Relaxed structures from a DFT study of F at the Σ5 (001) twist grain boundary in fcc Ir

They can include metastable forms and reference structures, such as a clean host or a free molecule. Learned potentials proposed many of the starting structures, and made any amorphous part.

A periodic cell (FIr139), relaxed in r2SCAN with the first 20 atoms held:
140
Lattice="6.0794 6.0794 0 -6.0794 6.0794 0 -1.2228 -2.4329 27.4378" pbc="T T T"
Ir -0.001 0.001 0.864
Ir -0.001 6.08 0.864
Ir -1.23 2.445 1.172
Ir 1.23 3.635 1.172
Ir -2.444 4.85 1.172
Ir 3.635 4.849 1.172
Ir -3.634 7.31 1.171
Ir 2.445 7.31 1.171
Ir -1.23 8.524 1.172
Ir 1.23 9.714 1.172
Ir -1.815 -0.624 26.271
Ir -0.621 1.839 26.271
Ir -3.026 3.052 26.274
Ir 3.053 3.052 26.274
Ir -5.492 4.243 26.271
Ir 0.587 4.243 26.271
Ir -1.815 5.455 26.271
Ir -0.621 7.919 26.271
Ir -4.259 6.686 26.572
Ir 1.82 6.686 26.572
Ir 0.607 1.816 3.003
Ir -3.039 3.045 3.043
Ir 3.04 3.045 3.043
Ir -0.603 4.273 3.004
Ir -4.265 5.477 3.004
Ir 1.815 5.476 3.005
Ir -1.81 6.691 3.005
Ir 4.27 6.69 3.004
Ir 0.607 7.894 3.004
Ir -0.604 10.352 3.003
Ir 0.004 0.01 4.944
Ir -1.202 2.442 4.943
Ir 1.209 3.654 4.944
Ir -2.432 4.883 4.944
Ir 3.649 4.884 4.944
Ir 0.002 6.088 4.947
Ir -3.641 7.294 4.944
Ir 2.437 7.291 4.943
Ir -1.203 8.521 4.946
Ir 1.206 9.732 4.944
Ir 0.628 1.834 6.868
Ir -3.035 3.051 6.867
Ir 3.044 3.059 6.879
Ir -0.616 4.266 6.863
Ir -4.255 5.469 6.866
Ir 1.825 5.47 6.873
Ir -1.822 6.71 6.867
Ir 4.262 6.714 6.867
Ir 0.627 7.915 6.866
Ir -0.619 10.353 6.863
Ir 0 0.019 8.789
Ir -1.198 2.446 8.793
Ir 1.206 3.664 8.797
Ir -2.43 4.886 8.791
Ir 3.655 4.893 8.797
Ir 0.005 6.095 8.786
Ir -3.643 7.301 8.793
Ir 2.442 7.304 8.797
Ir -1.196 8.526 8.79
Ir 1.212 9.738 8.789
Ir 0.603 1.833 10.745
Ir -3.005 3.047 10.704
Ir 3.042 3.06 10.697
Ir -0.599 4.282 10.733
Ir -4.263 5.496 10.711
Ir 1.821 5.498 10.737
Ir -1.81 6.706 10.717
Ir 0.612 7.898 10.726
Ir -0.603 10.354 10.724
Ir -1.797 0.623 10.758
Ir -4.829 3.629 12.534
Ir -1.279 2.611 12.644
Ir 1.232 3.662 12.564
Ir -2.46 4.905 12.558
Ir 3.652 4.862 12.576
Ir -3.647 7.333 12.57
Ir 2.465 7.334 12.575
Ir -1.226 8.531 12.563
Ir 0.095 -0.137 12.77
Ir 0.008 6.114 12.845
F -0.572 1.437 14.144
Ir 3.013 3.011 14.609
Ir -3.1 3.05 14.651
Ir -5.515 4.269 14.893
Ir 0.574 4.279 14.879
Ir 4.235 5.42 14.938
Ir -1.799 5.459 14.911
Ir -4.231 6.642 14.897
Ir 1.81 6.665 14.896
Ir -0.605 7.87 14.9
Ir -0.022 0.016 16.732
Ir -2.421 1.221 16.691
Ir 1.198 2.403 16.695
Ir -1.221 3.598 16.682
Ir -3.656 4.824 16.716
Ir 2.404 4.831 16.724
Ir -2.44 7.282 16.732
Ir 1.232 8.498 16.724
Ir -1.245 9.704 16.727
Ir 0.005 6.066 16.774
Ir -1.844 -0.609 18.644
Ir -0.613 1.818 18.625
Ir -3.04 3.022 18.647
Ir 3.03 3.024 18.648
Ir -5.476 4.235 18.648
Ir 0.6 4.221 18.648
Ir -1.844 5.454 18.65
Ir -4.262 6.673 18.653
Ir 1.822 6.669 18.67
Ir -0.615 7.9 18.663
Ir -0.008 -0.019 20.58
Ir -2.43 1.216 20.575
Ir -4.879 2.428 20.57
Ir 1.2 2.411 20.576
Ir -1.222 3.643 20.568
Ir -3.656 4.854 20.578
Ir 2.427 4.853 20.581
Ir 0.009 6.061 20.576
Ir -2.432 7.278 20.569
Ir -1.238 9.719 20.56
Ir -1.83 -0.606 22.499
Ir -0.617 1.806 22.5
Ir -3.057 3.037 22.493
Ir 3.022 3.033 22.494
Ir -5.468 4.245 22.499
Ir 0.614 4.244 22.499
Ir -1.825 5.474 22.498
Ir -4.259 6.678 22.502
Ir 1.82 6.682 22.506
Ir -0.616 7.887 22.496
Ir 0.004 -0.003 24.44
Ir -2.45 1.215 24.44
Ir -4.867 2.419 24.437
Ir 1.214 2.417 24.437
Ir -1.22 3.643 24.396
Ir -3.653 4.87 24.443
Ir 2.428 4.869 24.442
Ir 0.007 6.078 24.441
Ir -2.449 7.289 24.44
Ir -1.223 9.72 24.396

A periodic cell (FIr139), relaxed in r2SCAN with the first 20 atoms held:
140
Lattice="6.0794 6.0794 0 -6.0794 6.0794 0 -1.2228 -2.4329 27.4378" pbc="T T T"
Ir -0.001 0.001 0.864
Ir -0.001 6.08 0.864
Ir -1.23 2.445 1.172
Ir 1.23 3.635 1.172
Ir -2.444 4.85 1.172
Ir 3.635 4.849 1.172
Ir -3.634 7.31 1.171
Ir 2.445 7.31 1.171
Ir -1.23 8.524 1.172
Ir 1.23 9.714 1.172
Ir -1.815 -0.624 26.271
Ir -0.621 1.839 26.271
Ir -3.026 3.052 26.274
Ir 3.053 3.052 26.274
Ir -5.492 4.243 26.271
Ir 0.587 4.243 26.271
Ir -1.815 5.455 26.271
Ir -0.621 7.919 26.271
Ir -4.259 6.686 26.572
Ir 1.82 6.686 26.572
Ir 0.611 1.809 3.002
Ir -3.035 3.039 3.043
Ir 3.045 3.039 3.043
Ir -0.601 4.265 3.004
Ir -4.262 5.472 3.004
Ir 1.816 5.472 3.005
Ir -1.806 6.684 3.003
Ir 4.273 6.685 3.004
Ir 0.611 7.889 3.003
Ir -0.601 10.346 3.003
Ir 0.011 -0.004 4.945
Ir -1.194 2.43 4.944
Ir 1.212 3.643 4.944
Ir -2.426 4.87 4.943
Ir 3.654 4.873 4.944
Ir 0.009 6.078 4.946
Ir -3.636 7.282 4.943
Ir 2.443 7.282 4.945
Ir -1.196 8.511 4.944
Ir 1.215 9.721 4.944
Ir 0.636 1.817 6.867
Ir -3.02 3.035 6.878
Ir 3.052 3.035 6.867
Ir -0.609 4.254 6.873
Ir -4.245 5.452 6.868
Ir 1.836 5.452 6.866
Ir -1.812 6.694 6.862
Ir 4.274 6.698 6.862
Ir 0.632 7.901 6.867
Ir -0.61 10.335 6.867
Ir 0.02 -0.001 8.788
Ir -1.185 2.423 8.798
Ir 1.226 3.636 8.796
Ir -2.415 4.873 8.797
Ir 3.66 4.867 8.79
Ir 0.016 6.074 8.786
Ir -3.632 7.277 8.794
Ir 2.448 7.275 8.79
Ir -1.191 8.508 8.791
Ir 1.223 9.721 8.792
Ir -1.802 0.604 10.723
Ir -3.018 3.038 10.697
Ir 3.049 3.005 10.704
Ir -0.58 4.259 10.737
Ir -4.247 5.477 10.745
Ir 1.819 5.467 10.725
Ir -1.797 6.677 10.732
Ir 0.629 7.888 10.718
Ir -0.581 10.342 10.711
Ir 0.626 1.799 10.758
Ir 3.631 4.83 12.534
Ir -1.214 2.427 12.577
Ir -4.824 3.649 12.569
Ir 1.257 3.619 12.573
Ir -2.419 4.849 12.566
Ir 2.458 7.307 12.565
Ir -3.466 7.359 12.644
Ir -1.17 8.536 12.556
Ir -0.131 -0.096 12.768
Ir 0.041 6.073 12.845
F -4.645 6.653 14.139
Ir -3.071 3.06 14.61
Ir 3.045 3.098 14.649
Ir -0.662 1.84 14.941
Ir -5.52 4.222 14.899
Ir 0.579 4.262 14.901
Ir -1.804 5.498 14.878
Ir 4.269 5.51 14.891
Ir 1.786 6.678 14.895
Ir -0.627 7.873 14.912
Ir 0.016 0.018 16.732
Ir -2.458 1.235 16.732
Ir 1.223 2.414 16.688
Ir -1.254 3.67 16.723
Ir 2.415 4.847 16.725
Ir -3.681 4.878 16.698
Ir -2.485 7.296 16.686
Ir 1.205 8.513 16.729
Ir -1.261 9.729 16.711
Ir -0.017 6.074 16.773
Ir -1.846 -0.606 18.647
Ir -0.612 1.837 18.645
Ir -3.059 3.041 18.649
Ir 3.019 3.035 18.647
Ir -5.488 4.256 18.645
Ir -1.863 5.477 18.648
Ir -4.264 6.687 18.633
Ir -0.63 7.917 18.649
Ir 0.589 4.254 18.664
Ir 1.818 6.691 18.67
Ir -0.012 -0.002 20.581
Ir -2.444 1.239 20.568
Ir -4.899 2.424 20.571
Ir 1.199 2.425 20.575
Ir -1.231 3.655 20.573
Ir -3.663 4.868 20.575
Ir 2.433 4.869 20.57
Ir -0.012 6.06 20.576
Ir -2.442 7.306 20.575
Ir -1.23 9.738 20.571
Ir -1.831 -0.593 22.5
Ir -0.623 1.818 22.499
Ir -3.064 3.046 22.494
Ir 3.021 3.046 22.494
Ir -5.473 4.252 22.497
Ir 0.611 4.252 22.5
Ir -1.834 5.482 22.498
Ir -4.266 6.69 22.504
Ir 1.814 6.689 22.501
Ir -0.622 7.893 22.499
Ir 0.003 0.004 24.441
Ir -2.454 1.217 24.44
Ir -4.87 2.422 24.436
Ir 1.214 2.424 24.437
Ir -1.224 3.646 24.401
Ir -3.656 4.873 24.435
Ir 2.425 4.875 24.435
Ir 0.005 6.08 24.441
Ir -2.451 7.294 24.439
Ir -1.224 9.727 24.402

A periodic cell (FIr139), relaxed in r2SCAN with the first 20 atoms held:
140
Lattice="6.0794 6.0794 0 -6.0794 6.0794 0 -1.2228 -2.4329 27.4378" pbc="T T T"
Ir -0.001 0.001 0.864
Ir -0.001 6.08 0.864
Ir -1.23 2.445 1.172
Ir 1.23 3.635 1.172
Ir -2.444 4.85 1.172
Ir 3.635 4.849 1.172
Ir -3.634 7.31 1.171
Ir 2.445 7.31 1.171
Ir -1.23 8.524 1.172
Ir 1.23 9.714 1.172
Ir -1.815 -0.624 26.271
Ir -0.621 1.839 26.271
Ir -3.026 3.052 26.274
Ir 3.053 3.052 26.274
Ir -5.492 4.243 26.271
Ir 0.587 4.243 26.271
Ir -1.815 5.455 26.271
Ir -0.621 7.919 26.271
Ir -4.259 6.686 26.572
Ir 1.82 6.686 26.572
Ir 0.61 1.813 3.003
Ir -3.035 3.041 3.042
Ir 3.043 3.041 3.043
Ir -0.601 4.269 3.003
Ir -4.262 5.475 3.003
Ir 1.817 5.473 3.004
Ir -1.807 6.687 3.003
Ir 4.272 6.687 3.004
Ir 0.61 7.891 3.002
Ir -0.601 10.349 3.002
Ir 0.008 0.001 4.943
Ir -1.196 2.436 4.943
Ir 1.213 3.649 4.946
Ir -2.427 4.877 4.942
Ir 3.656 4.877 4.944
Ir 0.007 6.082 4.944
Ir -3.637 7.287 4.943
Ir 2.443 7.286 4.942
Ir -1.197 8.516 4.942
Ir 1.212 9.727 4.941
Ir 0.632 1.823 6.867
Ir -3.029 3.043 6.865
Ir 3.051 3.042 6.868
Ir -0.613 4.262 6.866
Ir -4.246 5.461 6.866
Ir 1.831 5.46 6.865
Ir -1.81 6.705 6.864
Ir 4.272 6.703 6.867
Ir 0.636 7.904 6.865
Ir -0.609 10.339 6.869
Ir 0.021 0.002 8.796
Ir -1.195 2.44 8.793
Ir 1.217 3.65 8.784
Ir -2.421 4.88 8.789
Ir 3.66 4.881 8.791
Ir 0.014 6.085 8.786
Ir -3.631 7.285 8.791
Ir 2.45 7.292 8.788
Ir -1.189 8.515 8.791
Ir 1.223 9.727 8.792
Ir -1.79 0.61 10.73
Ir 0.612 1.819 10.72
Ir 3.057 3.043 10.683
Ir -3.01 3.078 10.716
Ir -0.592 4.284 10.735
Ir -4.246 5.477 10.739
Ir 1.835 5.477 10.713
Ir -1.793 6.689 10.737
Ir 0.625 7.905 10.726
Ir -0.589 10.347 10.731
Ir 1.251 3.654 12.547
Ir -3.651 7.34 12.544
Ir -1.201 2.456 12.576
Ir -4.828 3.632 12.577
Ir -2.404 4.801 12.605
Ir 3.649 4.844 12.557
Ir 2.474 7.314 12.55
Ir -1.224 8.502 12.566
Ir 0.009 -0.006 12.844
Ir 0.074 6.087 12.786
F -2.336 5.734 14.439
Ir -3.073 2.953 14.639
Ir 3.031 3.03 14.608
Ir -0.589 1.795 14.91
Ir -5.489 4.274 14.905
Ir 0.562 4.275 14.881
Ir 4.264 5.476 14.892
Ir -4.309 6.688 14.896
Ir 1.756 6.653 14.876
Ir -0.621 7.891 14.899
Ir -2.459 1.228 16.713
Ir 1.207 2.436 16.728
Ir -1.269 3.668 16.666
Ir -3.669 4.848 16.747
Ir 2.397 4.84 16.706
Ir -0.067 6.061 16.719
Ir 1.215 8.498 16.706
Ir -1.246 9.72 16.721
Ir -0.025 0.003 16.78
Ir -2.446 7.309 16.751
Ir -3.058 3.038 18.643
Ir 0.576 4.244 18.644
Ir -1.849 5.467 18.629
Ir 1.808 6.682 18.648
Ir -0.623 7.903 18.65
Ir -1.862 -0.61 18.653
Ir -0.628 1.827 18.66
Ir 3.013 3.043 18.652
Ir -5.49 4.237 18.655
Ir -4.26 6.682 18.664
Ir -0.021 0.003 20.576
Ir -2.46 1.217 20.567
Ir -4.886 2.418 20.581
Ir 1.192 2.423 20.582
Ir -1.236 3.651 20.567
Ir 2.418 4.849 20.568
Ir -3.661 4.863 20.577
Ir -0.012 6.068 20.582
Ir -2.44 7.301 20.578
Ir -1.218 9.733 20.565
Ir -1.837 -0.603 22.496
Ir -0.627 1.811 22.499
Ir -3.062 3.04 22.494
Ir 3.016 3.039 22.495
Ir 0.607 4.25 22.5
Ir -5.471 4.252 22.497
Ir -1.833 5.48 22.5
Ir -4.268 6.687 22.503
Ir 1.812 6.685 22.507
Ir -0.621 7.894 22.499
Ir 0.002 0.001 24.441
Ir -2.454 1.212 24.44
Ir -4.868 2.422 24.444
Ir 1.21 2.42 24.444
Ir -1.227 3.644 24.397
Ir -3.657 4.874 24.435
Ir 2.425 4.871 24.437
Ir 0.003 6.078 24.441
Ir -2.45 7.294 24.439
Ir -1.222 9.726 24.397

A periodic cell (FIr139), relaxed in r2SCAN with the first 20 atoms held:
140
Lattice="6.0794 6.0794 0 -6.0794 6.0794 0 -1.2228 -2.4329 27.4378" pbc="T T T"
Ir -0.001 0.001 0.864
Ir -0.001 6.08 0.864
Ir -1.23 2.445 1.172
Ir 1.23 3.635 1.172
Ir -2.444 4.85 1.172
Ir 3.635 4.849 1.172
Ir -3.634 7.31 1.171
Ir 2.445 7.31 1.171
Ir -1.23 8.524 1.172
Ir 1.23 9.714 1.172
Ir -1.815 -0.624 26.271
Ir -0.621 1.839 26.271
Ir -3.026 3.052 26.274
Ir 3.053 3.052 26.274
Ir -5.492 4.243 26.271
Ir 0.587 4.243 26.271
Ir -1.815 5.455 26.271
Ir -0.621 7.919 26.271
Ir -4.259 6.686 26.572
Ir 1.82 6.686 26.572
Ir 0.605 1.805 3.003
Ir -3.04 3.035 3.043
Ir 3.039 3.037 3.043
Ir -0.605 4.263 2.999
Ir -4.263 5.468 3.006
Ir 1.811 5.471 3.005
Ir -1.81 6.684 3.005
Ir 4.266 6.683 3.005
Ir 0.607 7.889 3.003
Ir -0.605 10.346 2.997
Ir 0 -0.007 4.945
Ir -1.205 2.424 4.944
Ir 1.204 3.637 4.942
Ir -2.433 4.868 4.944
Ir 3.645 4.868 4.941
Ir -0.001 6.072 4.942
Ir -3.644 7.278 4.942
Ir 2.431 7.275 4.946
Ir -1.202 8.509 4.945
Ir 1.207 9.719 4.945
Ir 0.622 1.809 6.867
Ir -3.026 3.023 6.874
Ir 3.038 3.033 6.867
Ir -0.621 4.246 6.861
Ir -4.256 5.448 6.866
Ir 1.808 5.45 6.874
Ir -1.822 6.693 6.863
Ir 4.253 6.673 6.875
Ir 0.624 7.906 6.869
Ir -0.625 10.327 6.862
Ir 0.003 -0.011 8.791
Ir -1.207 2.417 8.783
Ir 1.207 3.622 8.798
Ir -2.434 4.866 8.785
Ir 3.645 4.854 8.8
Ir 0.006 6.06 8.784
Ir -3.65 7.276 8.813
Ir 2.431 7.263 8.788
Ir -1.212 8.501 8.79
Ir 1.199 9.713 8.786
Ir -1.805 0.587 10.729
Ir -3.035 3.019 10.663
Ir 3.022 2.976 10.726
Ir -0.599 4.253 10.714
Ir 1.8 5.446 10.735
Ir -4.27 5.459 10.694
Ir -1.805 6.679 10.69
Ir 0.602 7.879 10.718
Ir -0.616 10.34 10.735
Ir 0.628 1.78 10.771
Ir -1.24 2.461 12.535
Ir -4.841 3.638 12.537
Ir -2.432 4.819 12.54
Ir 2.443 7.309 12.549
Ir -1.222 8.508 12.545
Ir 1.24 3.612 12.56
Ir 3.615 4.803 12.56
Ir -0.082 -0.03 12.804
Ir -0.005 6.075 12.835
F -3.382 6.783 13.006
Ir -3.052 3.044 14.599
Ir 3.04 3.11 14.659
Ir -4.33 6.716 14.829
Ir -0.598 1.833 14.868
Ir -5.495 4.287 14.865
Ir 0.605 4.285 14.893
Ir -1.784 5.462 14.896
Ir 4.268 5.508 14.892
Ir 1.794 6.688 14.881
Ir -0.627 7.89 14.877
Ir 0.031 0.027 16.727
Ir -2.438 1.243 16.712
Ir 1.237 2.442 16.705
Ir -1.228 3.649 16.719
Ir -3.653 4.873 16.703
Ir 2.428 4.874 16.729
Ir -2.439 7.32 16.704
Ir 1.222 8.524 16.71
Ir -1.221 9.742 16.712
Ir -0.004 6.094 16.761
Ir -0.606 1.84 18.648
Ir 3.037 3.049 18.648
Ir -3.046 3.057 18.639
Ir -5.477 4.26 18.648
Ir -1.841 5.486 18.65
Ir -0.611 7.925 18.649
Ir -1.834 -0.591 18.653
Ir 0.604 4.255 18.657
Ir -4.246 6.694 18.659
Ir 1.834 6.695 18.657
Ir -0.001 0 20.584
Ir -2.431 1.235 20.573
Ir -4.875 2.434 20.573
Ir 1.207 2.429 20.577
Ir -1.222 3.662 20.567
Ir -3.65 4.874 20.577
Ir 2.429 4.871 20.577
Ir -0.003 6.081 20.581
Ir -2.429 7.314 20.577
Ir -1.22 9.744 20.568
Ir -1.826 -0.592 22.501
Ir -0.615 1.82 22.499
Ir -3.055 3.049 22.494
Ir 3.026 3.048 22.494
Ir -5.464 4.258 22.502
Ir 0.618 4.258 22.497
Ir -1.825 5.487 22.499
Ir -4.258 6.693 22.506
Ir 1.821 6.696 22.503
Ir -0.614 7.899 22.5
Ir 0.008 0.005 24.443
Ir -2.449 1.218 24.44
Ir -4.865 2.426 24.438
Ir 1.215 2.426 24.438
Ir -1.22 3.649 24.398
Ir -3.65 4.876 24.438
Ir 2.429 4.876 24.438
Ir 0.008 6.083 24.442
Ir -2.449 7.297 24.441
Ir -1.222 9.728 24.398

A periodic cell (FIr139), relaxed in r2SCAN with the first 20 atoms held:
140
Lattice="6.0794 6.0794 0 -6.0794 6.0794 0 -1.2228 -2.4329 27.4378" pbc="T T T"
Ir -0.001 0.001 0.864
Ir -0.001 6.08 0.864
Ir -1.23 2.445 1.172
Ir 1.23 3.635 1.172
Ir -2.444 4.85 1.172
Ir 3.635 4.849 1.172
Ir -3.634 7.31 1.171
Ir 2.445 7.31 1.171
Ir -1.23 8.524 1.172
Ir 1.23 9.714 1.172
Ir -1.815 -0.624 26.271
Ir -0.621 1.839 26.271
Ir -3.026 3.052 26.274
Ir 3.053 3.052 26.274
Ir -5.492 4.243 26.271
Ir 0.587 4.243 26.271
Ir -1.815 5.455 26.271
Ir -0.621 7.919 26.271
Ir -4.259 6.686 26.572
Ir 1.82 6.686 26.572
Ir 0.607 1.812 2.996
Ir -3.039 3.044 3.044
Ir 3.042 3.043 3.044
Ir -0.605 4.27 3.003
Ir -4.263 5.476 3.006
Ir 1.813 5.475 3.006
Ir -1.809 6.689 3.004
Ir 4.266 6.691 3.006
Ir 0.608 7.895 2.998
Ir -0.603 10.354 3.003
Ir 0.003 0.008 4.945
Ir -1.203 2.44 4.945
Ir 1.205 3.65 4.944
Ir -2.427 4.884 4.945
Ir 3.648 4.881 4.942
Ir 0.005 6.087 4.942
Ir -3.64 7.292 4.94
Ir 2.437 7.292 4.944
Ir -1.201 8.522 4.942
Ir 1.208 9.736 4.944
Ir 0.629 1.832 6.861
Ir 3.046 3.047 6.867
Ir -3.05 3.056 6.874
Ir -0.619 4.253 6.87
Ir -4.249 5.486 6.875
Ir 1.826 5.466 6.864
Ir -1.804 6.709 6.873
Ir 4.26 6.711 6.865
Ir 0.625 7.913 6.86
Ir -0.618 10.35 6.867
Ir 0.002 0.011 8.791
Ir -1.193 2.446 8.786
Ir 1.218 3.657 8.79
Ir -2.427 4.895 8.788
Ir 3.655 4.884 8.812
Ir -0.001 6.098 8.784
Ir -3.641 7.305 8.8
Ir 2.438 7.292 8.785
Ir -1.202 8.536 8.798
Ir 1.212 9.741 8.782
Ir -1.805 0.62 10.694
Ir 0.622 1.82 10.736
Ir -3.037 3.059 10.662
Ir 3.064 3.101 10.725
Ir -0.597 4.281 10.717
Ir -4.269 5.492 10.728
Ir 1.809 5.48 10.691
Ir -1.795 6.713 10.735
Ir 0.605 7.908 10.714
Ir -0.623 10.38 10.769
Ir -1.23 2.443 12.537
Ir -4.831 3.619 12.534
Ir 1.23 3.652 12.545
Ir -2.435 4.849 12.547
Ir 2.438 7.34 12.541
Ir -3.608 7.354 12.562
Ir -1.232 8.549 12.56
Ir 0.09 0.025 12.802
Ir 0.015 6.079 12.834
F 3.39 5.372 13.001
Ir -3.043 3.036 14.6
Ir 3.023 2.971 14.657
Ir 4.312 5.445 14.838
Ir -0.602 1.79 14.867
Ir -5.503 4.245 14.863
Ir 0.609 4.267 14.876
Ir -1.81 5.472 14.882
Ir -4.284 6.652 14.89
Ir 1.77 6.695 14.892
Ir -0.623 7.871 14.894
Ir -0.043 -0.026 16.729
Ir -2.444 1.203 16.703
Ir 1.209 2.415 16.716
Ir -1.234 3.632 16.706
Ir -3.66 4.834 16.711
Ir 2.421 4.836 16.706
Ir -2.445 7.283 16.728
Ir 1.216 8.506 16.72
Ir -1.249 9.715 16.704
Ir -0.009 6.067 16.76
Ir -0.615 1.817 18.648
Ir -3.049 3.02 18.639
Ir 3.027 3.028 18.649
Ir -5.486 4.237 18.648
Ir 0.598 4.231 18.65
Ir -1.849 5.462 18.65
Ir -1.848 -0.616 18.652
Ir -4.259 6.669 18.659
Ir 1.826 6.671 18.657
Ir -0.617 7.902 18.657
Ir -0.008 -0.017 20.584
Ir -2.435 1.214 20.577
Ir -4.877 2.415 20.574
Ir 1.2 2.412 20.576
Ir -1.224 3.642 20.565
Ir -3.655 4.852 20.574
Ir 2.423 4.854 20.577
Ir -0.007 6.062 20.582
Ir -2.434 7.296 20.577
Ir -1.226 9.726 20.569
Ir -1.829 -0.604 22.5
Ir -0.618 1.808 22.502
Ir -3.057 3.036 22.494
Ir 3.021 3.036 22.495
Ir -5.467 4.245 22.499
Ir 0.612 4.245 22.5
Ir -1.829 5.473 22.499
Ir -4.262 6.681 22.505
Ir 1.816 6.682 22.505
Ir -0.619 7.887 22.498
Ir 0.006 -0.003 24.442
Ir -2.452 1.212 24.441
Ir -4.868 2.419 24.439
Ir 1.214 2.419 24.439
Ir -1.223 3.642 24.398
Ir -3.652 4.869 24.437
Ir 2.426 4.87 24.437
Ir 0.005 6.077 24.442
Ir -2.451 7.291 24.441
Ir -1.223 9.722 24.398

A periodic cell (FIr139), relaxed in r2SCAN with the first 20 atoms held:
140
Lattice="6.0794 6.0794 0 -6.0794 6.0794 0 -1.2228 -2.4329 27.4378" pbc="T T T"
Ir -0.001 0.001 0.864
Ir -0.001 6.08 0.864
Ir -1.23 2.445 1.172
Ir 1.23 3.635 1.172
Ir -2.444 4.85 1.172
Ir 3.635 4.849 1.172
Ir -3.634 7.31 1.171
Ir 2.445 7.31 1.171
Ir -1.23 8.524 1.172
Ir 1.23 9.714 1.172
Ir -1.815 -0.624 26.271
Ir -0.621 1.839 26.271
Ir -3.026 3.052 26.274
Ir 3.053 3.052 26.274
Ir -5.492 4.243 26.271
Ir 0.587 4.243 26.271
Ir -1.815 5.455 26.271
Ir -0.621 7.919 26.271
Ir -4.259 6.686 26.572
Ir 1.82 6.686 26.572
Ir 0.609 1.809 3.003
Ir -3.035 3.04 3.043
Ir 3.043 3.038 3.043
Ir -0.601 4.265 3.005
Ir -4.262 5.471 2.999
Ir 1.814 5.473 2.997
Ir -1.805 6.685 3.005
Ir 4.27 6.686 3.005
Ir 0.611 7.893 3.005
Ir -0.604 10.347 3.005
Ir 0.008 -0.003 4.942
Ir -1.195 2.428 4.946
Ir 1.212 3.642 4.941
Ir -2.424 4.873 4.942
Ir 3.651 4.875 4.943
Ir 0.008 6.077 4.944
Ir -3.636 7.281 4.941
Ir 2.441 7.285 4.944
Ir -1.198 8.512 4.943
Ir 1.212 9.725 4.945
Ir 0.63 1.807 6.874
Ir 3.048 3.034 6.867
Ir -3.023 3.051 6.873
Ir -0.594 4.25 6.875
Ir -4.245 5.456 6.861
Ir 1.833 5.452 6.86
Ir -1.808 6.698 6.866
Ir 4.255 6.699 6.869
Ir 0.632 7.899 6.864
Ir -0.613 10.333 6.865
Ir 0.02 0.003 8.783
Ir -1.183 2.428 8.787
Ir 1.226 3.643 8.8
Ir -2.417 4.869 8.782
Ir 3.657 4.864 8.791
Ir 0.012 6.079 8.791
Ir -3.622 7.282 8.797
Ir 2.447 7.275 8.786
Ir -1.196 8.505 8.812
Ir 1.214 9.722 8.784
Ir -1.8 0.599 10.717
Ir 0.632 1.796 10.735
Ir -3.019 3.039 10.663
Ir 3.103 3.017 10.723
Ir -0.587 4.272 10.73
Ir -4.252 5.477 10.714
Ir 1.819 5.459 10.735
Ir 0.622 7.886 10.694
Ir -0.598 10.351 10.691
Ir -1.778 6.704 10.77
Ir -1.226 2.435 12.547
Ir -4.818 3.646 12.541
Ir -2.46 4.832 12.533
Ir 3.651 4.849 12.544
Ir 2.447 7.313 12.537
Ir 1.277 3.612 12.56
Ir -3.607 7.315 12.559
Ir 0.004 -0.012 12.834
Ir 0.028 5.991 12.802
F -0.699 8.779 13.007
Ir -3.052 3.038 14.601
Ir 2.964 3.046 14.66
Ir -0.647 7.839 14.838
Ir -0.619 1.803 14.886
Ir -5.47 4.302 14.898
Ir 0.566 4.274 14.892
Ir -1.84 5.493 14.863
Ir 4.264 5.463 14.871
Ir -4.295 6.693 14.889
Ir 1.781 6.67 14.859
Ir -2.455 1.223 16.711
Ir 1.204 2.435 16.726
Ir -1.253 3.65 16.706
Ir -3.658 4.861 16.723
Ir 2.408 4.868 16.716
Ir -0.032 6.117 16.727
Ir -2.452 7.319 16.707
Ir 1.203 8.514 16.7
Ir -1.251 9.73 16.701
Ir -0.019 0.006 16.761
Ir -0.624 1.84 18.65
Ir -3.066 3.041 18.637
Ir 3.022 3.045 18.648
Ir -5.492 4.246 18.649
Ir -1.848 5.481 18.649
Ir -1.854 -0.602 18.65
Ir 0.586 4.254 18.652
Ir -4.262 6.689 18.664
Ir 1.812 6.688 18.655
Ir -0.623 7.919 18.651
Ir -0.013 -0.005 20.582
Ir -2.444 1.227 20.572
Ir -4.886 2.426 20.577
Ir 1.194 2.426 20.577
Ir -1.234 3.657 20.566
Ir -3.661 4.865 20.574
Ir 2.416 4.867 20.575
Ir -0.013 6.075 20.584
Ir -2.439 7.308 20.576
Ir -1.232 9.738 20.569
Ir -1.833 -0.595 22.5
Ir -0.625 1.816 22.499
Ir -3.062 3.045 22.494
Ir 3.018 3.046 22.494
Ir -5.471 4.255 22.499
Ir 0.608 4.254 22.5
Ir -1.834 5.484 22.5
Ir -4.267 6.692 22.502
Ir 1.814 6.69 22.506
Ir -0.621 7.895 22.5
Ir 0.004 0.003 24.442
Ir -2.454 1.216 24.442
Ir -4.869 2.425 24.439
Ir 1.211 2.424 24.438
Ir -1.225 3.647 24.397
Ir -3.655 4.876 24.437
Ir 2.425 4.874 24.438
Ir 0.003 6.082 24.442
Ir -2.453 7.296 24.44
Ir -1.224 9.726 24.398
